Relaxed surfaces of CaAl2O4 (Pnma)

Miller indices refer to the conventional cell with roughly a = 8.9 Å, b = 2.9 Å, c = 10.3 Å. A slab's termination, or an adsorbate's site, needn't be the most stable one. Unless it was free, the lattice is the bulk crystal's, which may come from another functional.

A (111) slab (48 Al, 24 Ca and 96 O atoms), relaxed in r2SCAN+rVV10 with the first 66 atoms held:
168
Lattice="9.3263 0 0 0.8767 10.6398 0 0 0 30.7632" pbc="T T F"
O 0.748 4.523 12.342
O 5.85 10.233 12.446
Al 9.191 0.538 12.547
O 5.1 5.459 12.486
O 9.327 6.924 12.728
O 8.449 2.323 12.772
O 3.35 3.788 13.015
Al 8.585 8.709 12.954
O 3.476 9.654 13.055
O 7.701 4.724 13.159
Al 5.133 8.691 13.352
O 8.451 10.539 13.393
O 5.725 2.782 13.54
Al 3.484 5.596 13.538
Ca 1.388 2.73 13.635
Ca 1.96 8.039 13.676
O 6.949 8.037 13.785
O 3.348 1.292 13.907
Al 9.358 5.415 13.893
Al 7.541 3.136 14.239
O 4.225 7.259 14.225
O 0.623 0.514 14.347
Ca 5.613 0.512 14.456
Ca 6.185 5.821 14.497
Al 4.089 2.955 14.594
O 1.848 5.769 14.592
O 9.325 8.652 14.739
Al 3.316 10.5 14.78
O 9.198 3.826 14.973
O 4.223 4.763 15.117
O 4.973 9.537 15.077
Al 9.191 10.482 15.178
O 7.573 1.627 15.404
O 8.45 6.228 15.359
O 2.473 3.092 15.646
Al 7.708 8.013 15.585
O 2.6 8.958 15.686
O 6.824 4.028 15.79
Al 4.257 7.994 15.984
O 7.574 9.843 16.024
O 4.848 2.086 16.171
Al 2.607 4.9 16.169
Ca 0.511 2.034 16.266
Ca 1.083 7.343 16.308
O 6.073 7.341 16.416
O 2.471 0.596 16.538
Al 8.481 4.718 16.524
Al 6.664 2.44 16.87
O 3.348 6.563 16.856
O 9.95 10.457 16.979
Ca 5.308 5.124 17.128
Ca 5.613 10.455 17.087
Al 3.213 2.259 17.226
O 0.971 5.072 17.223
O 8.448 7.955 17.37
Al 2.439 9.804 17.411
O 8.321 3.13 17.605
O 3.346 4.067 17.749
O 4.096 8.841 17.708
Al 8.314 9.785 17.81
O 6.696 0.931 18.035
O 7.573 5.531 17.991
Al 6.832 7.317 18.216
O 1.596 2.395 18.277
O 1.723 8.261 18.318
O 5.948 3.332 18.421
O 6.996 9.985 6.621
Ca 7.258 2.855 7.014
O 5.089 7.707 7.055
Al 5.549 9.366 7.391
Ca 1.92 9.797 7.414
O 9.182 3.595 7.508
Ca 2.006 3.751 7.473
O 3.762 5.09 7.549
O 4.137 10.38 7.542
O 2.163 7.57 7.588
Al 3.746 6.828 7.822
O 8.748 6.219 8.01
Al 7.919 10.145 8.08
O 7.776 1.103 8.19
O 6.26 4.303 8.221
Ca 6.642 6.522 8.284
O 3.615 2.504 8.564
Al 0.879 6.93 8.613
O 9.318 9.189 8.594
O 1.296 0.933 8.817
Al 4.621 4.017 8.752
Al 3.09 0.826 8.953
Al 9.004 4.615 8.994
O 6.492 9.448 9.04
Al 9.043 1.463 9.423
O 1.398 5.235 9.369
O 4.227 7.061 9.489
O 9.151 3.082 10.09
O 0.946 7.618 10.242
O 4.375 10.364 10.337
O 4.181 4.527 10.383
O 8.433 5.442 10.538
Al 9.306 9.189 10.45
O 8.382 0.399 10.679
Al 5.949 9.341 10.804
Ca 2.235 3.288 10.868
Ca 2.925 8.758 10.939
Al 4.227 6.211 11.035
O 6.578 3.436 11.093
O 7.746 8.733 11.219
O 4.222 2.004 11.344
Al 0.843 6.069 11.296
Al 8.271 3.803 11.613
O 5.138 7.913 11.601
Ca 6.479 1.318 11.675
O 1.523 1.22 11.84
Al 4.981 3.604 11.947
O 2.681 6.461 11.947
Ca 7.096 6.529 11.868
O 0.885 9.324 12.086
Al 3.293 0.658 12.159
Al 3.403 7.197 18.605
O 6.687 9.17 18.677
O 4.015 1.394 18.816
Al 1.715 4.251 18.816
Ca 8.926 1.325 18.895
O 5.173 6.635 18.924
Al 7.751 4.052 19.15
Ca 9.543 6.536 19.089
O 2.435 10.582 19.162
O 2.474 5.851 19.419
Al 5.853 1.786 19.467
O 9.153 9.762 19.544
Al 2.469 1.644 19.728
O 9.445 4.419 19.671
Ca 4.648 9.736 19.824
Ca 4.462 4.566 19.895
Al 1.624 9.153 19.959
O 7.64 7.455 20.084
O 7.59 2.413 20.225
Al 7.593 9.305 20.313
O 2.515 3.328 20.38
O 3.198 8.13 20.427
O 5.75 0.236 20.521
O 6.871 4.772 20.673
O 2.469 0.794 21.274
Al 6.979 6.392 21.34
O 5.298 2.619 21.394
O 1.08 9.046 21.723
Al 7.018 3.24 21.769
Al 3.606 7.029 21.81
O 5.4 6.922 21.946
Al 2.075 3.838 22.011
Al 5.817 0.924 22.15
O 3.081 5.351 22.199
O 7.581 9.305 22.169
Ca 9.381 1.333 22.479
O 0.436 3.552 22.542
O 8.247 6.751 22.573
Al 8.98 8.349 22.683
O 7.275 1.636 22.754
Al 2.95 1.026 22.942
O 4.533 0.285 23.175
O 2.934 2.765 23.214
O 3.435 8.114 23.221
Ca 4.69 4.104 23.29
O 6.84 4.26 23.255
Ca 5.653 8.698 23.349
Al 2.024 9.129 23.372
O 1.607 0.148 23.709
Ca 8.764 4.999 23.75
O 9.903 8.51 24.142
